Relaxed surfaces of MgHg4S5 (I-4m2)

Miller indices refer to the conventional cell with roughly a = 4.2 Å, c = 29.5 Å. A slab's termination, or an adsorbate's site, needn't be the most stable one. Unless it was free, the lattice is the bulk crystal's, which may come from another functional.

A (001) slab (8 Hg, 2 Mg and 10 S atoms), relaxed in r2SCAN+rVV10 with the first 8 atoms held:
20
Lattice="5.8598 0 0 0 5.8598 0 0 0 28.8435" pbc="T T F"
S 4.395 1.465 11.624
S 1.465 4.395 11.624
Hg 0 0 13.111
Hg 2.93 2.93 13.111
S 1.465 1.465 14.598
S 4.395 4.395 14.598
Hg 2.93 0 16.088
Hg 0 2.93 16.088
Hg 0 0 8.375
S 1.642 1.642 8.557
S 4.217 4.218 8.557
Hg 2.93 0 10.112
Hg 0 2.93 10.112
S 4.404 1.474 17.588
S 1.456 4.386 17.588
Mg 0 0 18.915
Mg 2.93 2.93 18.915
S 1.637 1.293 20.271
S 4.223 4.567 20.271
Hg 0 2.93 20.495

A (118) slab (40 Hg, 10 Mg and 50 S atoms), relaxed in r2SCAN+rVV10 with the first 38 atoms held:
100
Lattice="5.8598 0 0 0 37.3246 0 0 0 25.7206" pbc="T T F"
S 4.395 11.209 10.902
S 1.465 29.871 10.902
Hg 0 9.125 11.103
Hg 2.93 27.787 11.103
S 4.395 7.046 11.308
S 1.465 25.708 11.308
Hg 0 4.969 11.514
Hg 2.93 23.631 11.514
S 4.395 2.891 11.72
S 1.465 21.554 11.72
Hg 0 0.814 11.926
Hg 2.93 19.476 11.926
S 1.465 17.399 12.133
S 4.395 36.061 12.133
Hg 2.93 15.32 12.337
Hg 0 33.982 12.337
S 1.465 13.236 12.538
S 4.395 31.898 12.538
Mg 2.93 11.303 12.86
Mg 0 29.965 12.86
S 1.465 9.369 13.183
S 4.395 28.031 13.183
Hg 2.93 7.285 13.383
Hg 0 25.948 13.383
S 1.465 5.206 13.588
S 4.395 23.868 13.588
Hg 2.93 3.129 13.794
Hg 0 21.791 13.794
S 1.465 1.051 14
S 4.395 19.714 14
Hg 0 17.636 14.206
Hg 2.93 36.298 14.206
S 4.395 15.559 14.413
S 1.465 34.221 14.413
Hg 0 13.48 14.617
Hg 2.93 32.142 14.617
S 4.395 11.396 14.818
S 1.465 30.058 14.818
S 4.755 6.796 7.314
S 1.527 20.961 7.346
S 4.046 2.202 7.433
Hg 4.707 4.497 7.465
S 1.312 16.865 7.754
S 4.695 35.749 7.858
Hg 3.116 22.4 8.223
Hg 2.774 18.592 8.422
Hg 5.732 0.912 8.482
S 1.244 12.994 8.49
S 4.208 31.828 8.496
Mg 2.52 14.939 8.634
Hg 2.915 7.163 8.848
S 4.112 27.745 8.773
Mg 5.584 33.781 8.76
S 1.215 8.929 8.888
S 1.291 4.879 9.342
Hg 2.468 10.973 9.318
Hg 5.404 29.886 9.303
Hg 0.285 21.307 9.499
S 4.662 23.59 9.512
Hg 2.837 3.081 9.687
Hg 5.615 26.215 9.728
Hg 3.105 35.921 9.671
S 4.522 19.339 9.878
S 1.675 0.632 10.041
Hg 0.098 17.068 10.043
S 4.356 15.123 10.167
S 1.547 33.847 10.327
Mg 5.837 13.144 10.543
Mg 2.9 31.87 10.537
Mg 5.837 9.461 15.178
Mg 2.9 28.06 15.183
S 1.547 26.083 15.393
S 4.356 7.482 15.553
Hg 0.098 5.537 15.678
S 1.675 21.973 15.679
S 4.522 3.266 15.843
Hg 2.837 19.524 16.034
Hg 3.105 24.008 16.05
Hg 5.615 33.714 15.993
Hg 0.285 1.298 16.222
S 4.662 36.34 16.209
Hg 2.468 11.632 16.403
S 1.291 17.726 16.379
Hg 5.404 30.044 16.417
S 1.215 13.676 16.832
Hg 2.915 15.442 16.873
S 4.112 32.184 16.947
Mg 5.584 26.149 16.96
Mg 2.52 7.666 17.086
S 1.244 9.611 17.23
Hg 5.732 21.693 17.238
S 4.208 28.102 17.225
Hg 2.774 4.013 17.299
Hg 3.116 0.205 17.497
S 4.695 24.181 17.862
S 1.312 5.74 17.967
Hg 4.707 18.108 18.256
S 4.046 20.403 18.288
S 1.527 1.644 18.374
S 4.755 15.81 18.407

A (001) slab (8 Hg, 2 Mg and 10 S atoms), relaxed in r2SCAN+rVV10:
20
Lattice="5.8598 0 0 0 5.8598 0 0 0 28.8435" pbc="T T F"
S 1.465 1.465 6.946
Hg 2.069 0.073 8.751
Hg 0.861 2.857 8.751
S 4.395 1.465 9.863
S 1.465 4.395 10.5
Hg 5.478 0.171 11.653
Hg 3.312 2.759 11.653
S 1.465 1.465 13.005
S 4.395 4.395 13.241
Mg 2.783 0 14.422
Mg 0.146 2.93 14.422
S 4.395 1.465 15.603
S 1.465 4.395 15.839
Hg 3.312 3.101 17.191
Hg 5.478 5.689 17.191
S 1.465 1.465 18.343
S 4.395 4.395 18.98
Hg 0.861 3.003 20.093
Hg 2.069 5.787 20.093
S 1.465 4.395 21.898

A (001) slab (16 Hg, 4 Mg and 20 S atoms), relaxed in r2SCAN+rVV10 with the first 22 atoms held:
40
Lattice="5.8598 0 0 0 5.8598 0 0 0 43.3669" pbc="T T F"
S 1.465 1.465 14.607
S 4.395 4.395 14.607
Mg 2.93 0 15.909
Mg 0 2.93 15.909
S 4.395 1.465 17.212
S 1.465 4.395 17.212
Hg 0 0 18.707
Hg 2.93 2.93 18.707
S 1.465 1.465 20.197
S 4.395 4.395 20.197
Hg 2.93 0 21.683
Hg 0 2.93 21.683
S 4.395 1.465 23.171
S 1.465 4.395 23.171
Hg 0 0 24.659
Hg 2.93 2.93 24.659
S 1.465 1.465 26.145
S 4.395 4.395 26.145
Hg 2.93 0 27.635
Hg 0 2.93 27.635
S 4.395 1.465 29.131
S 1.465 4.395 29.131
Hg 0 0 8.374
S 1.642 1.642 8.556
S 4.218 4.218 8.556
Hg 2.93 0 10.111
Hg 0 2.93 10.111
S 4.401 1.459 11.621
S 1.459 4.401 11.621
Hg 0 0 13.116
Hg 2.93 2.93 13.106
Mg 0 0 30.443
Mg 2.93 2.93 30.422
S 1.474 1.474 31.737
S 4.386 4.386 31.737
Hg 2.93 0 33.256
Hg 0 2.93 33.256
S 4.571 1.289 34.813
S 1.289 4.571 34.813
Hg 2.93 2.93 35.007

A (118) slab (40 Hg, 10 Mg and 50 S atoms), relaxed in r2SCAN+rVV10 with the first 36 atoms held:
100
Lattice="11.7196 0 0 2.9299 18.6623 0 0 0 25.7206" pbc="T T F"
Mg 2.93 11.303 10.992
Mg 8.79 11.303 10.992
S 7.325 9.369 11.315
S 13.185 9.369 11.315
Hg 2.93 7.285 11.516
Hg 8.79 7.285 11.516
S 1.465 5.206 11.72
S 7.325 5.206 11.72
Hg 2.93 3.129 11.927
Hg 8.79 3.129 11.927
S 1.465 1.051 12.133
S 7.325 1.051 12.133
Hg 5.86 17.636 12.338
Hg 11.72 17.636 12.338
S 4.395 15.559 12.545
S 10.255 15.559 12.545
Hg 5.86 13.48 12.75
Hg 11.72 13.48 12.75
S 4.395 11.396 12.95
S 10.255 11.396 12.95
Mg 5.86 9.463 13.273
Mg 11.72 9.463 13.273
S 4.395 7.529 13.595
S 10.255 7.529 13.595
Hg 5.86 5.445 13.796
Hg 11.72 5.445 13.796
S 4.395 3.366 14
S 10.255 3.366 14
Hg 5.86 1.289 14.207
Hg 11.72 1.289 14.207
S 7.325 17.874 14.413
S 13.185 17.874 14.413
Hg 2.93 15.796 14.619
Hg 8.79 15.796 14.619
S 7.325 13.719 14.825
S 13.185 13.719 14.825
S 2.043 9.126 7.228
S 1.149 4.563 7.382
S 7.211 4.665 7.415
Hg 1.808 6.837 7.429
S 7.205 0.484 7.782
S 1.409 0.773 7.776
S 4.43 15.107 8.248
S 10.243 15.16 8.219
Hg 8.345 2.556 8.294
Hg 8.831 6.084 8.28
Hg 2.682 2.873 8.383
Hg 5.354 17.36 8.543
Hg 11.999 9.832 8.653
Hg 11.455 17.251 8.74
S 10.095 11.271 8.946
S 4.299 11.331 8.979
Mg 5.625 13.269 9.195
Mg 11.341 13.278 9.158
S 4.278 7.033 9.328
S 10.422 7.295 9.476
Hg 5.835 5.16 9.619
Hg 11.765 5.077 9.652
Hg 5.32 9.237 9.659
S 10.252 2.962 9.849
Hg 11.834 0.921 9.935
S 4.544 2.917 9.939
Hg 5.933 0.701 9.98
S 7.29 17.406 10.224
Hg 3.046 15.307 10.346
Hg 8.89 15.418 10.328
S 13.32 17.467 10.326
S 7.437 13.314 10.732
S 13.21 13.291 10.666
Hg 2.982 11.643 15.107
Hg 8.875 11.68 15.124
S 13.184 9.547 15.236
S 7.32 9.595 15.214
Mg 2.905 7.591 15.586
Mg 8.755 7.653 15.575
S 1.45 5.627 15.896
S 7.381 5.639 15.858
Hg 11.203 17.958 16.027
Hg 8.75 3.435 16.091
Hg 2.983 3.507 16.077
S 1.675 1.256 16.216
S 7.24 1.521 16.366
Hg 5.398 13.763 16.421
Hg 11.283 13.848 16.422
Hg 5.417 9.68 16.832
Hg 11.3 9.765 16.836
S 4.246 15.936 16.806
S 10.105 15.948 16.837
Hg 6.187 17.326 17.051
S 4.234 11.803 17.314
S 10.115 11.873 17.323
Hg 11.803 2.467 17.413
Mg 5.523 5.726 17.353
Mg 11.287 5.876 17.375
S 4.22 7.682 17.621
S 10.006 7.818 17.645
Hg 4.807 1.675 18.238
S 10.201 3.915 18.268
S 4.191 3.957 18.289
S 7.958 18.045 18.455

A (101) slab (12 Hg, 3 Mg and 15 S atoms), relaxed in r2SCAN+rVV10 with the first 10 atoms held:
30
Lattice="4.1435 0 0 -2.0718 14.6705 0 0 0 25.9956" pbc="T T F"
Hg 0 11.023 11.262
S 2.072 12.504 11.473
Hg 2.072 1.892 12.052
S 0 3.367 12.263
Hg 2.072 7.784 12.893
S 0 9.256 13.103
Mg 2.072 13.5 13.708
S 2.072 0.119 13.892
Hg 0 4.546 14.524
S 2.072 6.019 14.734
S 2.072 13.221 7.325
Hg 0 12.016 7.717
S 0 4.065 7.861
Hg 2.072 2.803 8.367
S 0 9.779 8.879
Hg 2.072 8.463 9.389
Mg 2.072 14.122 9.614
S 2.072 0.727 9.743
Hg 0 4.892 10.25
S 2.072 6.422 10.655
S 2.072 11.812 15.439
Hg 0 10.253 15.576
S 0 2.655 16.246
Hg 2.072 1.161 16.372
Hg 2.072 7.278 17.179
S 0 8.679 17.417
Mg 2.072 13.173 17.417
Hg 0 4.386 18.088
S 0 14.097 18.158
S 2.072 5.381 18.909

A (116) slab (20 Hg, 5 Mg and 25 S atoms), relaxed in r2SCAN+rVV10 with the first 20 atoms held:
50
Lattice="5.8598 0 0 0 16.9762 0 0 0 27.9151" pbc="T T F"
Hg 0 0.877 11.694
S 1.465 9.516 11.786
S 4.395 15.815 12.173
Hg 2.93 7.485 12.269
S 1.465 5.454 12.752
Mg 0 13.942 12.752
Hg 2.93 3.423 13.235
S 4.395 12.07 13.331
S 1.465 1.392 13.719
Hg 0 10.032 13.81
Hg 2.93 16.336 14.201
S 4.395 7.999 14.292
S 1.465 14.298 14.68
Hg 0 5.968 14.776
S 4.395 3.937 15.259
Mg 2.93 12.425 15.259
Hg 0 1.906 15.742
S 1.465 10.553 15.838
S 4.395 16.852 16.225
Hg 2.93 8.514 16.317
S 5.21 2.677 7.776
S 4.369 15.341 8.215
Mg 5.658 0.367 8.432
S 0.82 4.009 8.41
S 4.304 11.111 9.094
Hg 5.401 13.318 9.19
Hg 2.732 2.962 9.55
S 1.698 0.496 9.82
S 4.214 7.011 10.091
Hg 5.385 9.179 10.208
Mg 2.963 15.469 10.205
Hg 5.827 5.214 10.688
S 1.476 13.615 10.817
Hg 2.964 11.541 11.212
S 4.455 3.002 11.296
Hg 5.794 14.593 16.679
S 1.473 6.452 16.794
S 4.185 12.816 17.312
Hg 2.993 4.457 17.356
Mg 5.609 10.889 17.544
S 1.478 2.393 17.782
Hg 2.826 0.203 18.182
Hg 5.41 6.938 18.332
S 4.267 9.098 18.422
S 1.548 15.064 18.755
Hg 5.392 2.938 19.238
Hg 1.904 11.708 19.151
S 4.237 5.068 19.491
Hg 5.775 16.431 19.687
S 4.171 1.002 20.352
